Relaxed structures: amorphous Sb24Ge19Si14S43

A learned potential made each cell by melting and quenching, and set its density. DFT then relaxed only the atoms.

A cell of the glass (Ge15S35Sb20Si11), relaxed in r2SCAN-D3:
81
Lattice="13.294 0 0 0 13.294 0 0 0 13.294" pbc="T T T"
S 5.756 5.764 0.415
S 7.91 0.753 0.711
Si 9.874 1.562 0.705
S 12.074 10.187 0.837
Sb 7.743 9.566 0.925
Si 3.952 5.161 1.28
S 11.301 0.249 1.621
Ge 0.538 9.022 1.579
S 2.768 6.834 1.994
Ge 6.597 4.202 2.056
S 9.99 3.184 2.164
Sb 2.434 10.669 2.408
Ge 6.181 8.317 2.671
S 4.421 3.793 2.803
Ge 11.552 5.69 2.832
Si 3.804 8.512 2.865
Sb 9.36 7.407 2.967
Ge 11.023 1.594 3.427
Ge 7.023 6.192 3.64
S 12.889 7.97 3.593
Sb 9.897 11.298 3.645
S 13.14 2.002 4.119
S 12.321 11.523 4.159
S 1.32 4.939 4.309
Sb 7.231 1.786 4.521
Sb 5.37 12.922 4.895
S 11.112 4.774 4.981
Si 0.899 6.908 4.973
Sb 6.651 9.524 5.074
Si 12.976 3.842 5.183
Sb 9.592 0.359 5.339
Sb 9.471 9.005 5.343
Sb 3.196 8.109 5.356
Sb 3.068 1.058 5.982
Sb 5.911 6.906 6.043
Sb 2.338 10.894 6.093
Ge 12.976 11.327 6.272
Sb 4.406 3.542 6.591
S 13.027 7.102 6.762
S 0.215 3.509 7.24
Sb 6.949 2.452 7.344
S 12.854 0.015 7.388
Ge 8.538 11.177 7.65
Sb 6.24 12.934 7.604
S 11.774 10.266 7.867
Si 0.352 5.487 8.073
S 4.702 9.738 8.115
S 9.522 6.337 8.183
S 2.321 6.059 8.646
Sb 3.655 0.172 8.698
S 10.395 2.834 8.705
S 7.827 9.307 8.845
Si 11.763 12.192 8.844
Sb 2.598 10.762 8.876
Ge 3.439 4.1 9.013
S 9.692 12.74 9.223
Si 10.497 4.838 9.308
S 12.484 5.51 9.844
Si 5.99 9.775 9.808
Ge 7.937 6.479 9.912
S 2.277 2.743 10.395
Ge 8.873 2.483 10.539
S 5 4.602 10.552
S 12.552 12.381 10.763
S 6.059 11.544 10.966
S 9.28 4.804 11.105
S 0.047 8.794 11.096
S 5.373 8.302 11.192
S 10.146 9.757 11.199
Ge 10.342 12.435 11.601
Si 3.779 3.371 11.818
S 10.673 1.964 12.083
Ge 8.83 8.012 12.102
Si 11.695 8.944 12.4
Sb 1.766 7.978 12.665
Ge 5.509 10.053 12.699
S 4.864 1.829 12.792
Sb 2.88 10.655 12.917
Ge 7.008 2.708 13.049
S 10.813 7.121 13.019
S 2.51 4.431 13.183

A cell of the glass (Ge15S33Sb18Si11), relaxed in r2SCAN-D3:
77
Lattice="13.0571 0 0 0 13.0571 0 0 0 13.0571" pbc="T T T"
Si 9.696 7.803 0.004
Ge 11.453 2.759 0.304
S 12.015 12.225 0.545
Ge 12.847 6.226 0.575
S 7.985 8.723 0.856
Sb 3.31 8.842 1.235
Ge 1.072 12.739 1.232
S 1.292 1.891 1.607
S 10.958 7.126 1.574
Ge 1.488 4.883 1.94
Sb 5.281 6.881 1.925
Ge 0.1 9.742 2.361
Sb 8.078 11.504 2.519
Sb 5.245 11.813 2.488
Sb 8.075 2.268 2.75
Sb 5.226 1.692 2.895
S 1.583 11.573 3.002
Ge 8.46 8.889 3.194
S 12.863 4.262 3.523
Si 0.585 2.326 3.615
Sb 3.399 5.747 3.727
S 6.172 8.243 3.845
S 11.322 10.436 3.799
S 0.599 8.234 4.24
S 12.288 0.914 4.519
Sb 7.935 4.453 4.55
Ge 4.699 9.913 4.628
Sb 8.06 0.3 4.769
S 2.208 2.037 5.01
Ge 2.85 8.017 5.03
Si 11.917 9.065 5.262
Sb 5.47 0.917 5.701
S 10.632 7.379 5.68
Si 0.822 0.711 5.956
Sb 5.798 3.736 6.31
Sb 10.028 3.637 6.365
S 1.72 11.874 6.425
Sb 9.813 0.79 6.93
S 2.017 7.513 7.128
S 5.477 7.804 7.246
S 12.036 9.827 7.246
Ge 4.768 10.107 7.249
Si 10.826 8.101 7.669
S 6.731 11.198 7.654
S 0.295 1.325 7.942
Sb 7.908 4.163 8.3
Si 3.759 7.164 8.277
Ge 1.865 12.842 8.51
S 8.99 8.514 8.677
Ge 8.118 1.587 8.847
Sb 4.026 1.353 8.925
S 3.909 5.118 9.01
S 11.673 6.783 9.115
S 4.126 10.367 9.901
Ge 6.616 10.859 9.946
Ge 6.231 0.395 10.156
Si 10.099 7.646 10.291
Si 3.908 8.266 10.319
S 10.366 12.132 10.566
Ge 9.834 1.337 10.664
S 0.948 11.717 10.714
Si 4.864 5.491 10.922
S 5.812 7.417 10.939
S 12.222 1.735 11.141
S 6.389 4.12 11.392
Sb 2.929 1.996 11.488
Si 12.152 12.673 11.523
S 9.072 6.339 11.601
S 10.697 9.118 11.711
S 0.555 7.684 11.995
S 12.151 4.639 12.211
Si 2.638 7.52 12.182
Ge 2.53 12.517 12.295
Sb 5.732 1.92 12.382
S 3.344 5.468 12.444
S 9.071 2.123 12.54
Sb 4.674 10.943 12.778

A cell of the glass (Ge15S35Sb20Si11), relaxed in r2SCAN-D3:
81
Lattice="13.294 0 0 0 13.294 0 0 0 13.294" pbc="T T T"
Sb 12.057 5.743 0.122
Si 6.237 5.638 0.226
Sb 1.262 11.006 0.539
Sb 5.283 3.279 1.004
Sb 9.476 1.955 1.171
S 5.634 7.51 1.2
Sb 0.391 7.713 1.396
S 9.244 8.226 1.765
Sb 12.331 1.691 1.905
S 2.924 0.346 2.246
Ge 12.968 4.311 2.175
Sb 2.14 5.451 2.285
Si 7.176 8.299 2.401
S 6.73 10.346 2.671
S 9.504 4.763 2.992
S 10.05 12.379 3.111
Ge 2.709 2.531 3.177
Si 9.335 6.835 3.398
Ge 11.475 5.002 4.071
Sb 8.73 10.502 4.119
Si 2.12 13.146 4.133
S 7.383 7.15 4.189
S 0.798 11.436 4.178
S 3.529 9.019 4.288
S 11.09 7.193 4.534
S 4.635 2.677 4.559
S 8.74 2.164 4.676
Si 9.364 0.137 4.824
S 1.201 1.632 4.778
Si 2.456 10.631 5.236
S 3.653 12.369 5.427
S 7.697 12.295 5.452
S 10.958 0.394 6.244
S 11.517 3.926 6.159
S 1.935 4.619 6.157
Si 3.805 3.465 6.299
Si 10.056 2.337 6.354
Ge 3.593 8.329 6.415
S 7.713 9.306 6.908
S 5.029 5.126 6.963
S 8.513 5.926 7.081
Si 3.145 6.08 7.099
S 1.951 9.712 7.089
S 3.687 1.821 7.638
S 12.677 6.851 7.576
Ge 5.607 9.211 7.739
S 9.171 2.747 8.189
Si 8.186 7.653 8.206
Ge 10.257 4.943 8.288
Sb 7.087 0.027 8.638
Ge 11.833 8.743 8.784
Sb 9.412 11.663 8.905
S 2.591 6.625 9.1
Ge 5.495 11.25 9.147
Si 0.45 6.331 9.307
S 6.318 7.688 9.288
S 3.379 11.981 9.335
S 9.685 7.862 9.694
Sb 3.366 2.661 9.934
S 0.133 4.321 9.93
Sb 5.79 4.155 9.98
Sb 11.071 0.415 10.128
Sb 13.091 11.644 10.574
S 13.067 7.78 10.712
Ge 3.606 0.149 11.005
Ge 7.108 0.57 11.263
Sb 8.981 10.366 11.435
Sb 4.584 6.202 11.611
Sb 6 10.192 11.557
Ge 6.604 2.803 12.043
Sb 9.124 3.674 12.134
S 2.585 9.841 12.137
Ge 0.733 4.344 12.162
Ge 1.418 13.151 12.171
Ge 1.758 7.71 12.341
S 5.491 12.585 12.343
Sb 9.415 13.162 12.396
Sb 13.015 1.87 12.457
S 12.332 10.765 12.758
Ge 3.092 4.574 13.134
S 8.349 5.788 13.134

A cell of the glass (Ge15S33Sb18Si11), relaxed in r2SCAN-D3:
77
Lattice="13.0571 0 0 0 13.0571 0 0 0 13.0571" pbc="T T T"
Ge 0.884 5.692 0.047
Si 8.774 8.252 1.246
S 10.919 8.393 1.22
S 4.294 11.065 1.261
S 1.027 10.844 1.589
S 8.069 6.321 1.695
Ge 11.49 1.375 2.096
Sb 5.12 1.587 2.108
Ge 11.231 3.799 2.089
S 4.935 4.057 2.322
S 0.926 6.328 2.261
Sb 9.165 0.017 2.449
S 1.638 3.001 2.726
Si 2.795 10.845 2.739
S 8.424 9.554 2.92
Si 0.176 4.546 3.175
Si 10.463 8.974 3.271
Sb 7.579 2.001 3.719
Si 3.375 3.826 3.712
Ge 9.456 3.886 3.756
S 2.927 9.092 3.987
S 11.796 10.41 4.073
Sb 8.397 6.323 4.185
S 2.968 12.298 4.326
Sb 12.667 0.943 4.482
S 10.664 7.254 4.465
Ge 10.645 12.295 4.516
S 3.185 5.649 4.795
S 3.9 2.5 5.325
S 12.959 4.718 5.286
Si 3.044 10.54 5.529
Sb 11.157 3.09 5.762
S 7.275 0.011 5.99
S 8.333 9.854 6.173
Si 4.059 4.398 6.31
Ge 9.152 11.957 6.428
S 6.14 4.7 6.556
S 4.752 10.345 6.799
S 1.537 10.492 7.074
Ge 6.143 6.9 7.542
S 8.601 6.743 7.657
S 11.235 9.104 7.694
Si 9.123 8.749 7.765
Ge 6.26 0.487 8.028
Sb 3.072 0.769 8.04
S 2.827 4.598 8.007
Si 3.269 10.388 8.338
Sb 7.854 2.753 8.413
S 9.983 12.521 8.444
Sb 0.357 0.497 9.139
S 0.462 6.845 9.342
Ge 3.756 3.033 9.406
S 8.015 9.737 9.449
Ge 7.954 12.182 9.379
Si 12.036 8.368 9.513
Sb 12.878 3.249 9.564
S 3.483 8.653 9.572
S 3.631 12.01 9.667
S 5.824 6.233 9.763
Ge 6.047 4.062 9.85
S 0.199 9.915 10.383
Si 1.587 8.272 10.487
S 10.517 7.593 10.743
Sb 8.729 2.182 11.109
Ge 9.508 9.548 11.249
Ge 11.308 2.729 11.588
Sb 2.208 3.157 11.598
Sb 1.413 0.359 11.802
Sb 7.889 12.704 12.044
Sb 4.98 1.721 12.369
Sb 6.793 3.86 12.366
S 1.974 7.675 12.492
S 7.784 8.807 12.534
Ge 12.064 0.75 12.83
Ge 2.49 10.746 12.845
Sb 11.17 5.052 12.881
Sb 10.401 11.652 12.919

A cell of the glass (Ge15S33Sb18Si11), relaxed in r2SCAN-D3:
77
Lattice="13.0571 0 0 0 13.0571 0 0 0 13.0571" pbc="T T T"
S 9.53 9.19 0.114
Si 4.316 9.62 0.127
S 7.662 5.437 0.192
S 12.631 7.537 0.298
Si 1.651 7.451 0.585
Sb 2.396 0.248 0.902
Ge 8.007 10.64 1.016
Sb 11.921 11.606 1.069
S 10.376 3.489 1.465
Sb 12.9 1.16 1.704
Sb 3.66 2.716 1.767
Ge 6.549 8.739 1.772
Si 8.595 4.605 1.908
S 4.58 9.801 2.243
Ge 9.533 12.248 2.222
Ge 9.251 1.721 2.675
S 1.889 7.341 2.657
Ge 12.627 7.915 2.666
S 7.434 3.081 2.872
S 12.832 10.457 2.984
S 9.03 6.288 3.062
Ge 6.735 6.737 3.34
Sb 2.693 11.899 3.387
Sb 5.265 0.176 3.645
Sb 2.231 3.429 4.125
Sb 0.952 0.837 4.525
S 10.241 2.238 4.658
Sb 9.488 11.266 4.666
S 7.085 8.172 5.188
Sb 4.382 2.155 5.545
Sb 6.81 11.863 5.708
S 3.863 6.744 5.773
Sb 11.093 0.306 5.863
S 2.933 10.016 6.393
Si 5.886 7.012 6.471
Sb 9.096 5.525 6.571
S 6.676 5.067 6.815
Ge 2.595 0.673 6.861
Sb 7.21 1.434 6.879
Si 3.556 8.166 7.313
S 12.775 10.489 7.33
S 9.492 9.32 7.569
Ge 9.652 1.332 8.013
Si 1.666 10.029 8.131
S 5.476 8.175 8.231
S 1.127 1.739 8.285
Sb 10.594 3.799 8.308
S 3.537 4.271 8.257
Sb 4.27 12.109 8.262
S 11.817 7.218 8.382
Si 9.659 7.304 8.361
Si 11.424 9.309 8.465
S 1.976 7.989 8.732
Ge 5.848 1.049 9.15
Si 1.983 3.324 9.382
S 2.253 11.433 9.594
Ge 4.953 3.293 9.694
S 0.521 4.612 10.093
S 7.804 10.469 10.259
S 6.121 4.993 10.448
S 8.934 7.238 10.384
S 11.312 10.007 10.47
Sb 9.948 0.799 10.647
Ge 9.688 3.466 10.798
Ge 7.355 0.651 11.068
S 3.219 2.647 11.124
Si 9.365 9.257 11.051
Si 7.501 3.943 11.718
Sb 13.021 2.889 11.998
S 4.71 11.431 12.085
Ge 6.939 11.532 12.054
Ge 11.1 4.677 12.544
S 2.845 6.066 12.501
S 6.718 2.171 12.612
S 5.798 8.181 12.737
S 2.293 9.298 12.668
Ge 2.221 3.966 12.962

A cell of the glass (Ge15S35Sb20Si11), relaxed in r2SCAN-D3:
81
Lattice="13.294 0 0 0 13.294 0 0 0 13.294" pbc="T T T"
S 4.048 0.759 0.034
Ge 4.399 3.045 0
Si 11.761 10.879 0.075
Ge 0.785 12.561 0.073
S 11.838 12.989 0.228
S 10.583 6.893 0.263
Ge 0.803 5.684 0.431
S 7.456 13.214 0.464
Si 9.904 8.879 0.619
Sb 7.294 6.504 0.901
S 6.422 3.287 0.959
Ge 3.039 4.77 1.238
S 4.981 11.025 1.194
Sb 4.437 7.058 1.27
Si 5.469 13.101 1.289
S 7.915 8.887 1.362
S 0.804 7.497 1.842
S 11.162 10.006 1.93
S 1.678 12.776 2.109
Sb 12.509 4.155 2.202
Ge 2.668 10.71 2.224
Ge 10.763 6.15 2.422
S 5.21 0.709 3.233
Sb 8.501 1.659 3.231
Sb 8.398 5.199 3.217
Ge 5.664 9.738 3.332
Ge 10.878 2.652 3.761
Sb 3.135 3.696 3.765
S 12.139 0.792 3.94
Sb 10.106 12.644 4.06
Sb 0.815 7.352 4.303
Sb 11.238 7.927 4.317
S 7.109 11.251 4.391
S 3.77 10.951 4.471
Sb 0.542 4.555 4.662
Si 5.363 12.412 4.664
Sb 4.462 5.971 4.889
Ge 7.924 2.785 5.607
Sb 9.301 6.32 5.73
Sb 10.408 3.722 6.206
Ge 4.082 2.45 6.474
S 13.061 11.564 6.519
Ge 5.257 0.265 6.74
Sb 6.093 4.363 6.678
Sb 9.959 0.112 6.822
S 2.946 5.761 6.885
Sb 12.868 0.671 7.054
Sb 7.461 1.263 7.713
S 11.51 8.644 7.743
S 9.748 11.263 7.933
S 4.787 8.516 8.094
Si 11.811 10.758 8.061
S 2.562 2.397 8.225
S 12.829 5.473 8.234
Si 3.132 7.207 8.42
S 1.474 8.581 8.374
Sb 3.957 12.106 8.542
Si 12.99 7.529 8.803
Ge 12.69 0.234 9.744
S 5.964 11.285 9.741
Ge 3.383 1.092 9.857
S 5.249 4.735 9.963
S 9.787 4.677 9.968
S 12.642 11.262 9.955
Si 11.83 5.34 10.148
Si 5.124 9.376 10.07
S 10.502 0.905 10.259
Sb 3.094 5.723 10.571
S 12.382 7.293 10.838
Ge 4.967 2.75 10.927
S 7.113 1.985 10.982
Ge 10.5 2.909 11.193
S 6.323 7.996 11.172
S 3.403 9.41 11.34
Sb 1.243 1.158 11.528
S 12.54 3.827 11.475
Si 4.355 7.56 11.978
S 10.222 10.044 12.141
S 0.499 10.357 12.945
Si 7.602 1.967 13.047
S 9.608 2.743 13.265
